Relaxed structures from a DFT study of these cases:
- tetrakis(dimethylamido)hafnium adsorbed on a full inhibitor layer of HCOOH (bound by HCOOH → CHO2* + ½ H2; 6.7 per nm²) on bare Cu(111)
- the reaction Hf(NMe2)4 → C8H23HfN4* + H* (by C-H scission; Hf(NMe2)4 = tetrakis(dimethylamido)hafnium) at a full inhibitor layer of HCOOH (bound by HCOOH → CHO2* + ½ H2; 6.7 per nm²) on bare Cu(111)
- the reaction Hf(NMe2)4 → Hf(NMe2)3* + NMe2* (Hf(NMe2)4 = tetrakis(dimethylamido)hafnium) at a full inhibitor layer of HCOOH (bound by HCOOH → CHO2* + ½ H2; 6.7 per nm²) on bare Cu(111)
- the reaction [CHO2]* + Hf(NMe2)4 → NMe2* + [CHO2]Hf(NMe2)3* (Hf(NMe2)4 = tetrakis(dimethylamido)hafnium) at a full inhibitor layer of HCOOH (bound by HCOOH → CHO2* + ½ H2; 6.7 per nm²) on bare Cu(111)
- tetrakis(dimethylamido)hafnium adsorbed on a full inhibitor layer of HCOOH (bound by HCOOH → CHO2* + ½ H2; 6.7 per nm²), less one molecule per cell, on bare Cu(111)
- the reaction Hf(NMe2)4 → C8H23HfN4* + H* (by C-H scission; Hf(NMe2)4 = tetrakis(dimethylamido)hafnium) at a full inhibitor layer of HCOOH (bound by HCOOH → CHO2* + ½ H2; 6.7 per nm²), less one molecule per cell, on bare Cu(111)

They can include metastable forms and reference structures, such as a clean host or a free molecule. Learned potentials proposed many of the starting structures, and made any amorphous part.

A slab (C18Cu108H34HfN4O20), relaxed in r2SCAN+rVV10 with the first 54 atoms held:
185
Lattice="13.0813 0 0 -6.5407 11.3288 0 0 0 30" pbc="T T F"
Cu 2.907 0 6
Cu 7.267 0 6
Cu 11.628 0 6
Cu 0.727 1.259 6
Cu 5.087 1.259 6
Cu 9.448 1.259 6
Cu -1.454 2.518 6
Cu 2.907 2.518 6
Cu 7.267 2.518 6
Cu 0.727 3.776 6
Cu 5.087 3.776 6
Cu 9.448 3.776 6
Cu -1.454 5.035 6
Cu 2.907 5.035 6
Cu 7.267 5.035 6
Cu -3.634 6.294 6
Cu 0.727 6.294 6
Cu 5.087 6.294 6
Cu -1.454 7.553 6
Cu 2.907 7.553 6
Cu 7.267 7.553 6
Cu -3.634 8.811 6
Cu 0.727 8.811 6
Cu 5.087 8.811 6
Cu -5.814 10.07 6
Cu -1.453 10.07 6
Cu 2.907 10.07 6
Cu 1.454 0 8.056
Cu 5.814 0 8.056
Cu 10.174 0 8.056
Cu -0.727 1.259 8.056
Cu 3.634 1.259 8.056
Cu 7.994 1.259 8.056
Cu 1.454 2.518 8.056
Cu 5.814 2.518 8.056
Cu 10.174 2.518 8.056
Cu -0.727 3.776 8.056
Cu 3.634 3.776 8.056
Cu 7.994 3.776 8.056
Cu -2.907 5.035 8.056
Cu 1.454 5.035 8.056
Cu 5.814 5.035 8.056
Cu -0.727 6.294 8.056
Cu 3.634 6.294 8.056
Cu 7.994 6.294 8.056
Cu -2.907 7.553 8.056
Cu 1.454 7.553 8.056
Cu 5.814 7.553 8.056
Cu -5.087 8.811 8.056
Cu -0.727 8.811 8.056
Cu 3.634 8.811 8.056
Cu -2.907 10.07 8.056
Cu 1.454 10.07 8.056
Cu 5.814 10.07 8.056
Cu 6.545 11.309 10.027
Cu 2.188 1.237 10.094
Cu 6.527 1.237 10.142
Cu 10.892 1.242 10.076
Cu -0.015 2.503 10.109
Cu 4.372 2.513 10.094
Cu 8.707 2.482 10.084
Cu 6.543 3.744 10.085
Cu -2.169 3.768 10.095
Cu 2.147 3.762 10.078
Cu 4.346 5.022 10.107
Cu 8.7 5.044 10.09
Cu 2.162 6.267 10.117
Cu 6.515 6.286 10.104
Cu 4.354 7.552 10.085
Cu 2.159 8.794 10.12
Cu 6.536 8.794 10.106
Cu -4.335 10.057 10.143
Cu 4.346 10.058 10.084
Cu -2.182 11.305 10.15
Cu 2.14 11.298 10.078
Cu -0.02 5.027 10.161
Cu -2.191 6.285 10.164
Cu -0.024 7.532 10.16
Cu 8.72 7.535 10.155
Cu -2.202 8.782 10.163
Cu -0.021 10.031 10.157
Cu 2.904 2.509 12.049
Cu 9.424 3.741 12.024
Cu 0.722 1.213 12.09
Cu 9.451 1.202 12.07
Cu 11.565 2.481 12.134
Cu 5.124 3.774 12.118
Cu 2.879 4.964 12.119
Cu 7.228 5.031 12.087
Cu 5.019 6.314 12.123
Cu 2.916 7.525 12.096
Cu 7.198 7.532 12.133
Cu 5.066 8.859 12.131
Cu 2.919 10.079 12.103
Cu 7.251 10.083 12.097
Cu 5.15 11.321 12.059
Cu 2.893 0.032 12.223
Cu 5.085 1.293 12.153
Cu 7.334 2.49 12.163
Cu 0.681 3.689 12.157
Cu -1.48 4.983 12.197
Cu 0.726 6.238 12.182
Cu 9.4 6.218 12.203
Cu -1.488 7.527 12.221
Cu -3.723 8.801 12.232
Cu 0.773 8.771 12.207
Cu -1.487 10.037 12.179
Cu 0.675 11.304 12.155
H -6.505 11.295 13.057
O 6.096 4.52 13.849
O 3.067 3.94 13.887
O 4.047 6.878 13.912
O 3.04 11.289 13.862
O 7.359 0.003 14.135
O 4.903 1.516 14.093
O 11.597 2.049 14.068
O 0.899 3.405 14.13
O 1.048 6.303 14.127
O 7.142 7.437 14.098
O 1.314 8.538 14.139
O 4.841 8.964 14.141
O -1.55 9.954 14.13
O 2.872 0.543 14.172
O 7.545 2.842 14.168
O -1.647 4.893 14.159
O 9.372 5.788 14.164
O -1.511 7.712 14.197
O -4.19 8.844 14.2
H 9.705 2.601 14.589
C 2.047 3.602 14.565
C 6.798 3.752 14.578
C 4.45 7.872 14.593
C 1.973 11.286 14.57
C 3.907 1.043 14.685
C -2.67 5.348 14.721
C 1.255 7.403 14.683
C 8.008 8.107 14.704
C -1.561 8.852 14.719
C 10.69 2.215 14.89
H 12.224 0.103 15.393
H -5.663 10.744 15.53
H 2.213 3.45 15.643
H 6.741 3.926 15.662
H 4.431 7.746 15.687
H 2.122 11.257 15.66
H 3.937 1.093 15.785
H -2.666 5.329 15.824
H 1.414 7.38 15.774
H 7.983 8.054 15.806
H -1.611 8.886 15.819
C 0.106 0.099 15.89
O 10.823 1.936 16.131
H -0.168 4.873 16.148
H 1.459 5.226 16.712
N 0.323 0.893 16.86
H 2.25 0.031 17.079
C 0.43 5.038 17.051
H 8.867 2.918 17.171
H 8.648 4.677 17.214
H 2.127 1.788 17.404
C 1.628 0.822 17.507
H 0.075 5.962 17.535
Hf -1.152 2.58 17.759
C 9.028 3.809 17.78
N 0.371 3.905 17.956
N 10.43 3.969 18.117
H -2.809 6.073 18.316
H 1.483 0.648 18.575
H 8.401 3.725 18.681
H 2.333 4.116 18.719
H 5.614 10.878 18.677
C -2.48 5.186 18.883
C 1.288 4.053 19.063
H -1.434 5.332 19.159
N 11.913 1.482 19.469
C 11.968 0.045 19.63
H 1.09 4.974 19.635
H 1.209 3.207 19.748
H 10.006 5.171 19.811
H 4.485 10.977 20.035
H 6.225 11.077 20.329
H -1.484 3.221 20.615
C 11.631 2.136 20.734
H 10.665 1.817 21.152
H -0.676 1.905 21.48

A slab (C18Cu108H34HfN4O20), relaxed in r2SCAN+rVV10 with the first 54 atoms held:
185
Lattice="13.0813 0 0 -6.5407 11.3288 0 0 0 30" pbc="T T F"
Cu 2.907 0 6
Cu 7.267 0 6
Cu 11.628 0 6
Cu 0.727 1.259 6
Cu 5.087 1.259 6
Cu 9.448 1.259 6
Cu -1.454 2.518 6
Cu 2.907 2.518 6
Cu 7.267 2.518 6
Cu 0.727 3.776 6
Cu 5.087 3.776 6
Cu 9.448 3.776 6
Cu -1.454 5.035 6
Cu 2.907 5.035 6
Cu 7.267 5.035 6
Cu -3.634 6.294 6
Cu 0.727 6.294 6
Cu 5.087 6.294 6
Cu -1.454 7.553 6
Cu 2.907 7.553 6
Cu 7.267 7.553 6
Cu -3.634 8.811 6
Cu 0.727 8.811 6
Cu 5.087 8.811 6
Cu -5.814 10.07 6
Cu -1.453 10.07 6
Cu 2.907 10.07 6
Cu 1.454 0 8.056
Cu 5.814 0 8.056
Cu 10.174 0 8.056
Cu -0.727 1.259 8.056
Cu 3.634 1.259 8.056
Cu 7.994 1.259 8.056
Cu 1.454 2.518 8.056
Cu 5.814 2.518 8.056
Cu 10.174 2.518 8.056
Cu -0.727 3.776 8.056
Cu 3.634 3.776 8.056
Cu 7.994 3.776 8.056
Cu -2.907 5.035 8.056
Cu 1.454 5.035 8.056
Cu 5.814 5.035 8.056
Cu -0.727 6.294 8.056
Cu 3.634 6.294 8.056
Cu 7.994 6.294 8.056
Cu -2.907 7.553 8.056
Cu 1.454 7.553 8.056
Cu 5.814 7.553 8.056
Cu -5.087 8.811 8.056
Cu -0.727 8.811 8.056
Cu 3.634 8.811 8.056
Cu -2.907 10.07 8.056
Cu 1.454 10.07 8.056
Cu 5.814 10.07 8.056
Cu 6.518 1.244 10.143
Cu -0.005 2.474 10.098
Cu 8.698 2.473 10.095
Cu 2.196 3.762 10.099
Cu 6.527 3.751 10.114
Cu 10.913 3.751 10.085
Cu -0.021 5.025 10.099
Cu 8.708 5.016 10.065
Cu 2.161 6.273 10.115
Cu 6.514 6.269 10.08
Cu -0.023 7.54 10.096
Cu 4.34 7.53 10.116
Cu 8.714 7.528 10.079
Cu -2.208 8.79 10.1
Cu 2.172 8.797 10.06
Cu 6.517 8.817 10.094
Cu -4.37 10.07 10.136
Cu -0.012 10.052 10.097
Cu 4.373 10.081 10.09
Cu -2.193 11.316 10.127
Cu 2.156 11.326 10.076
Cu 6.549 11.311 10.14
Cu 2.188 1.257 10.165
Cu 10.896 1.258 10.153
Cu 4.355 2.51 10.163
Cu 4.357 5.027 10.153
Cu -2.182 6.256 10.163
Cu 9.424 3.719 12.005
Cu 0.741 3.756 12.029
Cu 7.222 7.539 12.028
Cu 2.9 10.084 12.015
Cu 7.258 5.025 12.085
Cu 0.642 6.235 12.119
Cu 9.443 6.236 12.134
Cu 2.873 7.565 12.114
Cu -3.676 8.736 12.11
Cu 0.761 8.787 12.086
Cu 5.022 8.832 12.121
Cu -1.472 10.035 12.094
Cu 0.701 11.275 12.131
Cu 11.621 0.01 12.169
Cu 5.083 1.234 12.183
Cu 9.422 1.215 12.168
Cu 0.741 1.251 12.166
Cu -1.447 2.521 12.208
Cu 7.281 2.509 12.17
Cu 2.901 2.563 12.221
Cu 5.116 3.79 12.185
Cu 2.887 5.079 12.154
Cu 5.098 6.319 12.19
Cu -1.498 7.474 12.156
Cu 7.241 10.01 12.185
Cu -3.63 11.293 12.189
Cu -1.52 4.971 12.271
O -1.174 8.821 13.72
N -1.471 3.707 13.816
O 8.308 5.726 13.786
O 1.922 8.216 13.874
O -3.846 8.533 14.049
O 11.755 0.131 14.109
O 9.27 0.802 14.084
O 0.667 1.162 14.107
O 7.352 2.757 14.141
O 5.447 3.938 14.134
H 0.608 3.969 14.146
O 2.919 5.137 14.124
O 0.501 6.505 14.082
O 5.56 6.706 14.118
O 4.613 8.738 14.052
O 7.279 9.612 14.148
O 0.832 10.94 14.078
O 5.027 1.124 14.151
O 2.848 2.893 14.181
H 9.515 3.433 14.157
O -3.411 11.261 14.151
C 8.349 0.168 14.639
C 1.253 7.377 14.551
C 5.068 7.74 14.646
C -0.312 0.608 14.661
C 4.042 0.586 14.706
C 6.391 3.342 14.695
C 10.472 3.439 14.689
C -0.327 3.868 14.705
C 2.95 4.025 14.708
C -4.801 9.068 14.661
C 8.38 5.963 15.016
C -1.272 8.995 14.969
H 10.568 2.454 15.157
H -0.44 4.774 15.31
H -1.055 10.009 15.33
H -0.218 3.006 15.371
H 10.422 4.196 15.477
H 7.439 5.93 15.585
O 9.453 6.23 15.603
H 1.33 7.452 15.645
H 8.404 0.084 15.736
H 5.042 7.765 15.748
H -0.283 0.553 15.762
H 3.987 0.671 15.804
H 6.39 3.349 15.798
H 3.046 4.052 15.805
O -1.535 8.104 15.799
H -4.755 9.029 15.764
H 8.608 4.161 16.823
Hf -2.498 6.858 17.27
H -1.836 9.856 17.619
H 0.755 4.832 17.682
H -3.472 10.531 17.677
H 1.321 7.217 17.805
C 8.748 4.231 17.901
N -0.628 6.403 17.986
H 0.027 8.404 18.024
H -0.898 4.325 18.069
H 9.167 3.269 18.236
N -3.33 8.48 18.178
C -2.781 9.822 18.162
C -0.136 5.076 18.284
N 9.612 5.332 18.253
C 0.361 7.405 18.314
H 7.755 4.322 18.371
H 7.767 9.13 18.506
H 8.095 7.443 18.947
C -4.566 8.449 18.939
H -2.598 10.194 19.18
H 0.154 4.978 19.342
H 0.578 7.425 19.393
C 9.872 5.314 19.685
H 10.361 4.38 19.999
H -2.558 6.144 19.977
H -4.409 8.766 19.98
H 8.94 5.406 20.263

A slab (C18Cu108H34HfN4O20), relaxed in r2SCAN+rVV10 with the first 54 atoms held:
185
Lattice="13.0813 0 0 -6.5407 11.3288 0 0 0 30" pbc="T T F"
Cu 2.907 0 6
Cu 7.267 0 6
Cu 11.628 0 6
Cu 0.727 1.259 6
Cu 5.087 1.259 6
Cu 9.448 1.259 6
Cu -1.454 2.518 6
Cu 2.907 2.518 6
Cu 7.267 2.518 6
Cu 0.727 3.776 6
Cu 5.087 3.776 6
Cu 9.448 3.776 6
Cu -1.454 5.035 6
Cu 2.907 5.035 6
Cu 7.267 5.035 6
Cu -3.634 6.294 6
Cu 0.727 6.294 6
Cu 5.087 6.294 6
Cu -1.454 7.553 6
Cu 2.907 7.553 6
Cu 7.267 7.553 6
Cu -3.634 8.811 6
Cu 0.727 8.811 6
Cu 5.087 8.811 6
Cu -5.814 10.07 6
Cu -1.453 10.07 6
Cu 2.907 10.07 6
Cu 1.454 0 8.056
Cu 5.814 0 8.056
Cu 10.174 0 8.056
Cu -0.727 1.259 8.056
Cu 3.634 1.259 8.056
Cu 7.994 1.259 8.056
Cu 1.454 2.518 8.056
Cu 5.814 2.518 8.056
Cu 10.174 2.518 8.056
Cu -0.727 3.776 8.056
Cu 3.634 3.776 8.056
Cu 7.994 3.776 8.056
Cu -2.907 5.035 8.056
Cu 1.454 5.035 8.056
Cu 5.814 5.035 8.056
Cu -0.727 6.294 8.056
Cu 3.634 6.294 8.056
Cu 7.994 6.294 8.056
Cu -2.907 7.553 8.056
Cu 1.454 7.553 8.056
Cu 5.814 7.553 8.056
Cu -5.087 8.811 8.056
Cu -0.727 8.811 8.056
Cu 3.634 8.811 8.056
Cu -2.907 10.07 8.056
Cu 1.454 10.07 8.056
Cu 5.814 10.07 8.056
Cu 6.514 1.244 10.118
Cu 10.906 1.266 10.126
Cu -0.001 2.476 10.102
Cu 8.699 2.484 10.073
Cu -2.165 3.758 10.078
Cu 2.197 3.758 10.101
Cu 6.525 3.761 10.121
Cu -0.019 5.025 10.105
Cu 8.704 5.028 10.068
Cu 2.167 6.265 10.114
Cu 6.513 6.269 10.085
Cu -0.017 7.534 10.092
Cu 4.345 7.528 10.112
Cu 8.715 7.532 10.081
Cu -2.211 8.79 10.106
Cu 2.183 8.805 10.065
Cu 6.513 8.816 10.09
Cu -4.372 10.067 10.136
Cu -0.018 10.052 10.102
Cu 4.36 10.077 10.106
Cu -2.201 11.31 10.125
Cu 2.165 11.32 10.068
Cu 6.545 11.311 10.138
Cu 2.182 1.252 10.173
Cu 4.355 2.509 10.166
Cu 4.36 5.019 10.165
Cu -2.185 6.258 10.168
Cu 0.744 3.748 12.036
Cu 9.421 3.739 11.99
Cu 7.221 7.543 12.022
Cu 11.607 0.029 12.148
Cu 9.451 1.267 12.114
Cu 7.292 2.5 12.127
Cu 7.259 5.03 12.106
Cu 0.657 6.225 12.13
Cu -1.486 7.478 12.148
Cu 2.879 7.553 12.09
Cu -3.684 8.744 12.124
Cu 0.749 8.781 12.071
Cu 5.028 8.83 12.126
Cu -1.467 10.027 12.116
Cu 2.903 10.082 12.073
Cu 0.674 11.288 12.113
Cu 0.724 1.247 12.19
Cu 5.086 1.212 12.162
Cu -1.453 2.535 12.204
Cu 2.903 2.539 12.22
Cu 5.132 3.769 12.219
Cu 2.897 5.053 12.166
Cu 5.091 6.313 12.191
Cu 9.441 6.255 12.158
Cu 7.226 10.02 12.171
Cu -3.639 11.287 12.192
Cu -1.519 4.985 12.267
O 2.073 11.293 13.546
N -1.52 3.728 13.813
O 8.25 5.719 13.796
O 1.903 8.28 13.808
O -1.201 8.757 13.757
O 11.536 0.281 14.1
O 5.111 0.961 14.114
O 0.538 1.127 14.134
O 7.417 2.549 14.097
H 9.455 3.455 14.063
O 2.961 5.047 14.132
O 0.614 6.483 14.104
O 5.407 6.666 14.133
O -3.923 8.541 14.067
O 4.614 8.764 14.061
O 7.221 9.661 14.129
O 2.869 2.804 14.182
O 5.545 3.785 14.178
H 0.553 3.967 14.2
O -3.417 11.253 14.153
C 1.311 7.415 14.532
C 10.383 3.499 14.644
C 4.108 0.478 14.692
C 12.586 0.67 14.671
C 6.466 3.111 14.694
C -0.399 3.889 14.735
C 2.976 3.935 14.713
C 4.982 7.729 14.657
C -4.881 9.097 14.664
C 1.936 11.091 14.855
C 8.05 5.831 15.041
C -1.522 8.664 14.972
H 10.463 2.536 15.169
H -0.518 4.803 15.325
H 9.397 0.018 15.402
H -0.324 3.035 15.416
H 10.277 4.291 15.395
H 7.058 5.53 15.402
O 0.936 10.668 15.379
H -1.613 9.602 15.535
H 1.426 7.53 15.619
O -1.68 7.571 15.568
H 4.108 0.526 15.793
H 12.586 0.621 15.773
H 6.462 3.021 15.793
H 3.07 3.956 15.809
H 4.937 7.748 15.759
H -4.856 9.055 15.765
O 8.885 6.26 15.858
H 0.103 8.752 17.024
Hf -2.749 6.966 17.298
H 9.298 3.301 17.494
H 6.815 8.551 17.585
H 7.242 6.834 17.658
H -1.313 3.461 17.785
H 8.312 4.716 17.896
N -2.694 5.047 18.005
C 9.233 4.186 18.149
C 7.433 7.806 18.115
N -4.241 8.146 18.061
C -0.007 8.542 18.086
H -4.578 10.233 18.155
H -0.614 5.012 18.284
C -1.481 4.359 18.399
N -1.185 7.755 18.36
H 0.909 8.033 18.43
H -0.037 9.513 18.605
C -4.018 9.442 18.678
H -2.959 9.704 18.654
H 9.133 3.818 19.18
H 7.067 7.771 19.151
H -1.526 4.03 19.448
H -4.352 9.455 19.726
C -1.318 7.533 19.792
H -2.212 6.943 20.02
H -0.453 6.988 20.198
H -1.398 8.482 20.343

A slab (C10Cu108H10O20), relaxed in r2SCAN+rVV10 with the first 54 atoms held:
148
Lattice="13.0813 0 0 -6.5407 11.3288 0 0 0 22.5" pbc="T T F"
Cu 2.907 0 6
Cu 7.267 0 6
Cu 11.628 0 6
Cu 0.727 1.259 6
Cu 5.087 1.259 6
Cu 9.448 1.259 6
Cu -1.454 2.518 6
Cu 2.907 2.518 6
Cu 7.267 2.518 6
Cu 0.727 3.776 6
Cu 5.087 3.776 6
Cu 9.448 3.776 6
Cu -1.454 5.035 6
Cu 2.907 5.035 6
Cu 7.267 5.035 6
Cu -3.634 6.294 6
Cu 0.727 6.294 6
Cu 5.087 6.294 6
Cu -1.454 7.553 6
Cu 2.907 7.553 6
Cu 7.267 7.553 6
Cu -3.634 8.811 6
Cu 0.727 8.811 6
Cu 5.087 8.811 6
Cu -5.814 10.07 6
Cu -1.453 10.07 6
Cu 2.907 10.07 6
Cu 1.454 0 8.056
Cu 5.814 0 8.056
Cu 10.174 0 8.056
Cu -0.727 1.259 8.056
Cu 3.634 1.259 8.056
Cu 7.994 1.259 8.056
Cu 1.454 2.518 8.056
Cu 5.814 2.518 8.056
Cu 10.174 2.518 8.056
Cu -0.727 3.776 8.056
Cu 3.634 3.776 8.056
Cu 7.994 3.776 8.056
Cu -2.907 5.035 8.056
Cu 1.454 5.035 8.056
Cu 5.814 5.035 8.056
Cu -0.727 6.294 8.056
Cu 3.634 6.294 8.056
Cu 7.994 6.294 8.056
Cu -2.907 7.553 8.056
Cu 1.454 7.553 8.056
Cu 5.814 7.553 8.056
Cu -5.087 8.811 8.056
Cu -0.727 8.811 8.056
Cu 3.634 8.811 8.056
Cu -2.907 10.07 8.056
Cu 1.454 10.07 8.056
Cu 5.814 10.07 8.056
Cu 6.524 1.249 10.122
Cu 10.888 1.224 10.084
Cu 0.02 2.479 10.065
Cu 8.719 2.501 10.117
Cu 2.204 3.761 10.104
Cu 6.537 3.763 10.133
Cu 10.889 3.751 10.054
Cu -0.001 5.019 10.066
Cu 8.71 4.999 10.088
Cu -2.199 6.29 10.108
Cu 2.172 6.269 10.119
Cu 6.526 6.261 10.106
Cu -0.012 7.539 10.108
Cu 4.334 7.525 10.132
Cu 8.701 7.537 10.074
Cu -2.212 8.799 10.102
Cu 2.16 8.795 10.11
Cu 6.51 8.814 10.097
Cu -0.013 10.047 10.112
Cu -4.373 10.068 10.136
Cu 4.353 10.063 10.115
Cu -2.196 11.319 10.12
Cu 2.16 11.318 10.074
Cu 6.546 11.312 10.15
Cu 2.181 1.255 10.172
Cu 4.36 2.515 10.16
Cu 4.367 5.023 10.16
Cu -1.428 2.504 12.025
Cu 0.703 3.744 12.048
Cu 7.226 7.551 12.047
Cu 9.481 1.248 12.127
Cu 7.318 2.503 12.137
Cu 9.529 3.715 12.135
Cu -1.467 4.983 12.063
Cu 0.656 6.193 12.109
Cu 9.421 6.264 12.097
Cu -1.515 7.444 12.149
Cu -3.682 8.751 12.123
Cu 5.022 8.823 12.131
Cu -1.497 10.07 12.104
Cu 2.884 10.053 12.092
Cu 0.678 11.288 12.118
Cu 11.614 0.015 12.16
Cu 5.091 1.233 12.161
Cu 0.716 1.272 12.206
Cu 2.904 2.55 12.206
Cu 5.158 3.776 12.211
Cu 2.913 5.045 12.154
Cu 7.327 5.03 12.161
Cu 5.115 6.305 12.195
Cu 2.844 7.541 12.155
Cu 0.713 8.769 12.185
Cu 7.226 10.037 12.186
Cu -3.656 11.307 12.184
O 2.104 11.302 13.527
O -1.034 8.78 13.556
O 8.404 5.635 13.913
O 1.925 7.97 13.948
O -3.938 8.495 14.041
O 11.508 0.373 14.093
O 5.118 0.951 14.104
O 0.402 1.446 14.142
O 7.442 2.59 14.089
O 9.976 4.042 14.088
O 2.992 5.048 14.107
O 0.539 6.212 14.074
O 5.493 6.672 14.107
O 4.65 8.754 14.058
O 7.273 9.735 14.137
O -3.435 11.285 14.134
O 2.845 2.81 14.153
O 5.55 3.8 14.151
C 9.24 4.932 14.566
C 1.253 7.095 14.586
C 5.046 7.72 14.643
C -4.865 9.087 14.649
C 4.106 0.477 14.679
C 12.472 0.934 14.675
C 6.495 3.171 14.68
C 2.942 3.938 14.69
C -1.218 8.77 14.89
C 2.009 11.225 14.864
H -1.054 9.762 15.327
H 9.446 0.301 15.353
O 1.065 10.76 15.44
O -1.482 7.786 15.523
H 9.321 5.148 15.641
H 1.294 7.153 15.681
H 5.012 7.73 15.743
H -4.85 9.013 15.746
H 4.11 0.506 15.779
H 12.412 0.993 15.772
H 6.51 3.134 15.779
H 2.978 3.959 15.788

A slab (C18Cu108H34HfN4O20), relaxed in r2SCAN+rVV10 with the first 54 atoms held:
185
Lattice="13.0813 0 0 -6.5407 11.3288 0 0 0 30" pbc="T T F"
Cu 2.907 0 6
Cu 7.267 0 6
Cu 11.628 0 6
Cu 0.727 1.259 6
Cu 5.087 1.259 6
Cu 9.448 1.259 6
Cu -1.454 2.518 6
Cu 2.907 2.518 6
Cu 7.267 2.518 6
Cu 0.727 3.776 6
Cu 5.087 3.776 6
Cu 9.448 3.776 6
Cu -1.454 5.035 6
Cu 2.907 5.035 6
Cu 7.267 5.035 6
Cu -3.634 6.294 6
Cu 0.727 6.294 6
Cu 5.087 6.294 6
Cu -1.454 7.553 6
Cu 2.907 7.553 6
Cu 7.267 7.553 6
Cu -3.634 8.811 6
Cu 0.727 8.811 6
Cu 5.087 8.811 6
Cu -5.814 10.07 6
Cu -1.453 10.07 6
Cu 2.907 10.07 6
Cu 1.454 0 8.056
Cu 5.814 0 8.056
Cu 10.174 0 8.056
Cu -0.727 1.259 8.056
Cu 3.634 1.259 8.056
Cu 7.994 1.259 8.056
Cu 1.454 2.518 8.056
Cu 5.814 2.518 8.056
Cu 10.174 2.518 8.056
Cu -0.727 3.776 8.056
Cu 3.634 3.776 8.056
Cu 7.994 3.776 8.056
Cu -2.907 5.035 8.056
Cu 1.454 5.035 8.056
Cu 5.814 5.035 8.056
Cu -0.727 6.294 8.056
Cu 3.634 6.294 8.056
Cu 7.994 6.294 8.056
Cu -2.907 7.553 8.056
Cu 1.454 7.553 8.056
Cu 5.814 7.553 8.056
Cu -5.087 8.811 8.056
Cu -0.727 8.811 8.056
Cu 3.634 8.811 8.056
Cu -2.907 10.07 8.056
Cu 1.454 10.07 8.056
Cu 5.814 10.07 8.056
Cu 6.536 6.271 10.047
Cu 13.064 -0.001 10.072
Cu 2.154 1.233 10.094
Cu 10.875 1.245 10.117
Cu -0.008 2.518 10.119
Cu 4.367 2.504 10.082
Cu 8.705 2.467 10.119
Cu 6.546 3.738 10.085
Cu -2.167 3.76 10.105
Cu 2.153 3.784 10.083
Cu 4.332 5.014 10.075
Cu 8.712 5.018 10.089
Cu -4.336 7.516 10.083
Cu 4.333 7.556 10.089
Cu -2.163 8.794 10.111
Cu 2.15 8.775 10.119
Cu 6.519 8.796 10.06
Cu 4.362 10.047 10.103
Cu -4.34 10.072 10.086
Cu 2.154 11.31 10.101
Cu 6.521 1.245 10.157
Cu -0.014 5.033 10.172
Cu -2.18 6.276 10.159
Cu 2.164 6.287 10.164
Cu -0.023 7.534 10.161
Cu -0.014 10.051 10.156
Cu -2.184 11.314 10.152
Cu 2.89 2.498 12.007
Cu 9.437 3.728 12.045
Cu 5.096 6.302 12.001
Cu 7.268 7.549 12.028
Cu 7.272 10.041 12.035
Cu 0.696 1.214 12.125
Cu 11.593 2.495 12.149
Cu 5.088 3.776 12.082
Cu 7.231 5.047 12.073
Cu -3.691 8.791 12.066
Cu 2.932 10.04 12.06
Cu 0.701 11.323 12.15
Cu 5.09 11.258 12.108
Cu 9.465 1.201 12.206
Cu 5.048 1.294 12.183
Cu 7.296 2.529 12.2
Cu 0.74 3.739 12.17
Cu -1.489 4.976 12.212
Cu 2.938 4.999 12.155
Cu 9.376 6.25 12.186
Cu 0.707 6.277 12.202
Cu -1.528 7.535 12.213
Cu 2.973 7.546 12.201
Cu 0.75 8.801 12.185
Cu 5.142 8.806 12.189
Cu -1.512 10.056 12.184
Cu -3.704 11.321 12.2
O -0.607 1.341 13.796
O 6.129 4.791 13.841
O 7.291 0.099 14.087
O 4.702 1.599 14.122
O 1.071 3.589 14.123
O 3.112 4.539 14.093
O 9.219 5.706 14.123
O 0.966 8.675 14.137
O -1.751 9.959 14.143
O 2.731 0.502 14.153
O 9.438 0.777 14.169
O 7.36 2.953 14.203
O -1.822 4.748 14.169
O 0.783 6.431 14.158
O 3.442 7.365 14.16
O -1.81 7.714 14.189
O 5.459 8.342 14.159
C 6.689 3.927 14.589
C 8.354 0.376 14.675
C 3.708 1.092 14.688
C 2.127 4.011 14.657
C -2.873 5.178 14.698
C 0.94 7.551 14.695
C 4.512 7.7 14.701
C -1.826 8.852 14.718
O -4.725 8.38 14.892
C -0.174 1.465 14.983
H 6.385 10.024 15.053
H 0.887 1.309 15.162
C 7.787 7.579 15.511
H 6.562 4.076 15.672
H 4.198 10.569 15.71
H 8.342 0.244 15.769
H 3.673 1.193 15.788
H 2.202 3.881 15.752
H 10.13 5.064 15.792
H 4.655 7.404 15.751
H 1.063 7.56 15.789
H -1.916 8.879 15.818
N 6.274 10.67 15.829
O -0.868 2.042 15.899
H -0.378 5.052 16.087
O 7.222 6.819 16.183
H -4.758 10.668 16.194
H 8.505 2.782 16.318
C 4.986 10.471 16.457
C -5.693 10.601 16.75
H 1.089 5.651 16.842
H 9.655 1.582 16.866
C 0.026 5.45 17.028
H 4.901 9.492 16.953
C 9.047 2.433 17.205
H -0.469 6.413 17.22
H 4.842 11.238 17.224
H 0.785 0.115 17.443
H 7.394 9.68 17.355
H 8.533 5.047 17.467
Hf -1.261 2.927 17.673
N 9.894 3.463 17.78
H 8.317 2.048 17.934
N -0.148 4.526 18.136
C 9.155 4.606 18.258
H 9.839 5.373 18.624
H 1.073 1.891 19.114
H 8.481 4.329 19.082
H 1.558 5.117 19.229
N 12.061 1.684 19.251
C 0.473 4.989 19.354
H 0.533 0.308 19.7
H 10.053 1.275 19.685
C 0.317 1.386 19.725
H 0.066 5.962 19.664
C 11.05 1.021 20.047
H 4.621 11.255 20.007
H 0.303 4.28 20.166
H 0.458 1.724 20.762
H 11.113 1.316 21.104
